Relaxed crystal structures

La5Sb3Br (P63/mcm), relaxed in r2SCAN+rVV10:
{"group": "P6_3/mcm", "cell": {"a": 9.64, "c": 6.756}, "sites": [["La", "4d", "1/3", "2/3", 0], ["La", "6g", 0.2757, 0, 0.25], ["Sb", "6g", 0.6182, 0, 0.25], ["Br", "2b", 0, 0, 0]]}

Ba3TiTe5 (Imm2), relaxed in r2SCAN+rVV10:
{"group": "Imm2", "cell": {"a": 13.224, "b": 17.698, "c": 10.233}, "sites": [["Ba", "2a", 0, 0, 0], ["Ba", "2b", 0, 0.5, 0.4991], ["Ba", "4c", 0.2482, 0, 0.764], ["Ba", "4d", 0, 0.1874, 0.5703], ["Ba", "4d", 0, 0.3076, 0.0749], ["Ba", "8e", 0.2483, 0.1893, 0.1919], ["Ti", "4c", 0.1231, 0, 0.3845], ["Ti", "4c", 0.3894, 0, 0.3812], ["Te", "2a", 0, 0, 0.6211], ["Te", "2b", 0, 0.5, 0.1151], ["Te", "4c", 0.2554, 0, 0.1496], ["Te", "4d", 0, 0.1168, 0.263], ["Te", "4d", 0, 0.3827, 0.7661], ["Te", "8e", 0.1251, 0.1676, 0.881], ["Te", "8e", 0.1247, 0.333, 0.3829], ["Te", "8e", 0.2457, 0.385, 0.9979]]}

Ba3ScTe2Se3 (P63/mcm), relaxed in r2SCAN+rVV10:
{"group": "P6_3/mcm", "cell": {"a": 10.02, "c": 6.459}, "sites": [["Te", "4d", "1/3", "2/3", 0], ["Se", "6g", 0.2233, 0, 0.25], ["Ba", "6g", 0.6336, 0, 0.25], ["Sc", "2b", 0, 0, 0]]}

Ba3CaTe2S3 (P63/mcm), relaxed in r2SCAN:
{"group": "P6_3/mcm", "cell": {"a": 10.241, "c": 6.241}, "sites": [["Te", "4d", "1/3", "2/3", 0], ["S", "6g", 0.2289, 0, 0.25], ["Ba", "6g", 0.6535, 0, 0.25], ["Ca", "2b", 0, 0, 0]]}

Ba3MgS3Br2 (P63/mcm), relaxed in r2SCAN:
{"group": "P6_3/mcm", "cell": {"a": 9.222, "c": 6.8}, "sites": [["Br", "4d", "1/3", "2/3", 0], ["S", "6g", 0.2338, 0, 0.25], ["Ba", "6g", 0.6261, 0, 0.25], ["Mg", "2b", 0, 0, 0]]}

Ba3MgS3Cl2 (P63/mcm), relaxed in r2SCAN:
{"group": "P6_3/mcm", "cell": {"a": 9.017, "c": 6.64}, "sites": [["Cl", "4d", "1/3", "2/3", 0], ["S", "6g", 0.2387, 0, 0.25], ["Ba", "6g", 0.6167, 0, 0.25], ["Mg", "2b", 0, 0, 0]]}

Ba3MgS3Cl2 (P63/mcm), relaxed in r2SCAN+rVV10:
{"group": "P6_3/mcm", "cell": {"a": 8.971, "c": 6.574}, "sites": [["Cl", "4d", "1/3", "2/3", 0], ["S", "6g", 0.24, 0, 0.25], ["Ba", "6g", 0.6156, 0, 0.25], ["Mg", "2b", 0, 0, 0]]}

Ra3MgS3Br2 (P63/mcm), relaxed in r2SCAN:
{"group": "P6_3/mcm", "cell": {"a": 9.533, "c": 6.82}, "sites": [["Br", "4d", "1/3", "2/3", 0], ["S", "6g", 0.2282, 0, 0.25], ["Ra", "6g", 0.6291, 0, 0.25], ["Mg", "2b", 0, 0, 0]]}

Ba3CaPo2S3 (P63/mcm), relaxed in r2SCAN:
{"group": "P6_3/mcm", "cell": {"a": 10.429, "c": 6.357}, "sites": [["Po", "4d", "1/3", "2/3", 0], ["S", "6g", 0.2246, 0, 0.25], ["Ba", "6g", 0.6628, 0, 0.25], ["Ca", "2b", 0, 0, 0]]}

Ba3MgSe2S3 (P63/mcm), relaxed in r2SCAN+rVV10:
{"group": "P6_3/mcm", "cell": {"a": 9.687, "c": 5.835}, "sites": [["Se", "4d", "1/3", "2/3", 0], ["S", "6g", 0.2248, 0, 0.25], ["Ba", "6g", 0.6387, 0, 0.25], ["Mg", "2b", 0, 0, 0]]}

Ba3YTe2Se3 (P63/mcm), relaxed in r2SCAN+rVV10:
{"group": "P6_3/mcm", "cell": {"a": 9.897, "c": 6.873}, "sites": [["Te", "4d", "1/3", "2/3", 0], ["Se", "6g", 0.2325, 0, 0.25], ["Ba", "6g", 0.621, 0, 0.25], ["Y", "2b", 0, 0, 0]]}

Ba3ScTe2S3 (P63/mcm), relaxed in r2SCAN+rVV10:
{"group": "P6_3/mcm", "cell": {"a": 9.93, "c": 6.323}, "sites": [["Te", "4d", "1/3", "2/3", 0], ["S", "6g", 0.2122, 0, 0.25], ["Ba", "6g", 0.6435, 0, 0.25], ["Sc", "2b", 0, 0, 0]]}

Ba3ScPo2Se3 (P63/mcm), relaxed in r2SCAN+rVV10:
{"group": "P6_3/mcm", "cell": {"a": 10.166, "c": 6.568}, "sites": [["Po", "4d", "1/3", "2/3", 0], ["Se", "6g", 0.2194, 0, 0.25], ["Ba", "6g", 0.6397, 0, 0.25], ["Sc", "2b", 0, 0, 0]]}

Ra3ScPo2S3 (P63/mcm), relaxed in r2SCAN+rVV10:
{"group": "P6_3/mcm", "cell": {"a": 10.37, "c": 6.492}, "sites": [["Po", "4d", "1/3", "2/3", 0], ["S", "6g", 0.2023, 0, 0.25], ["Ra", "6g", 0.6501, 0, 0.25], ["Sc", "2b", 0, 0, 0]]}

Ra3ScPo2S3 (P4/nmm), relaxed in r2SCAN+rVV10:
{"group": "P4/nmm", "origin": 2, "cell": {"a": 5.067, "c": 24.661}, "sites": [["S", "2c", 0.25, 0.25, 0.0557], ["Ra", "2c", 0.25, 0.25, 0.926], ["Sc", "2c", 0.25, 0.25, 0.1545], ["S", "4f", 0.75, 0.25, 0.1668], ["Ra", "2c", 0.25, 0.25, 0.7469], ["Po", "2c", 0.25, 0.25, 0.2883], ["Po", "2c", 0.25, 0.25, 0.5802], ["Ra", "2c", 0.25, 0.25, 0.4303]]}

Ra3ScPo2S3 (Fmm2), relaxed in r2SCAN+rVV10:
{"group": "Fmm2", "cell": {"a": 14.65, "b": 12.742, "c": 13.863}, "sites": [["Sc", "8d", 0.2554, 0, 0], ["Po", "8c", 0, 0.2614, 0.7444], ["Po", "8d", 0.147, 0, 0.1743], ["Ra", "8b", 0.25, 0.25, 0.3063], ["Ra", "4a", 0, 0, 0.3785], ["Ra", "4a", 0, 0, 0.6665], ["Ra", "8c", 0, 0.161, 0.9942], ["S", "8d", 0.1425, 0, 0.871], ["S", "16e", 0.3564, 0.1475, -0.0029]]}

Ba3MgS3Cl2 (Pnma), relaxed in r2SCAN+rVV10:
{"group": "Pnma", "cell": {"a": 12.148, "b": 9.904, "c": 8.455}, "sites": [["Ba", "4c", -0.013, 0.25, 0.4024], ["Ba", "8d", 0.1616, 0.5224, 0.062], ["Mg", "4c", 0.1051, 0.25, 0.792], ["S", "8d", 0.0896, 0.0365, 0.68], ["S", "4c", 1.0131, 0.25, 0.0368], ["Cl", "4c", 0.305, 0.25, 0.8431], ["Cl", "4c", 0.2348, 0.25, 0.3223]]}

Ba3MgS3Cl2 (P63/mcm), relaxed in r2SCAN+rVV10:
{"group": "P6_3/mcm", "cell": {"a": 9.079, "c": 6.815}, "sites": [["Cl", "4d", "1/3", "2/3", 0], ["S", "6g", 0.2605, 0, 0.25], ["Ba", "6g", 0.6131, 0, 0.25], ["Mg", "2a", 0, 0, 0.25]]}
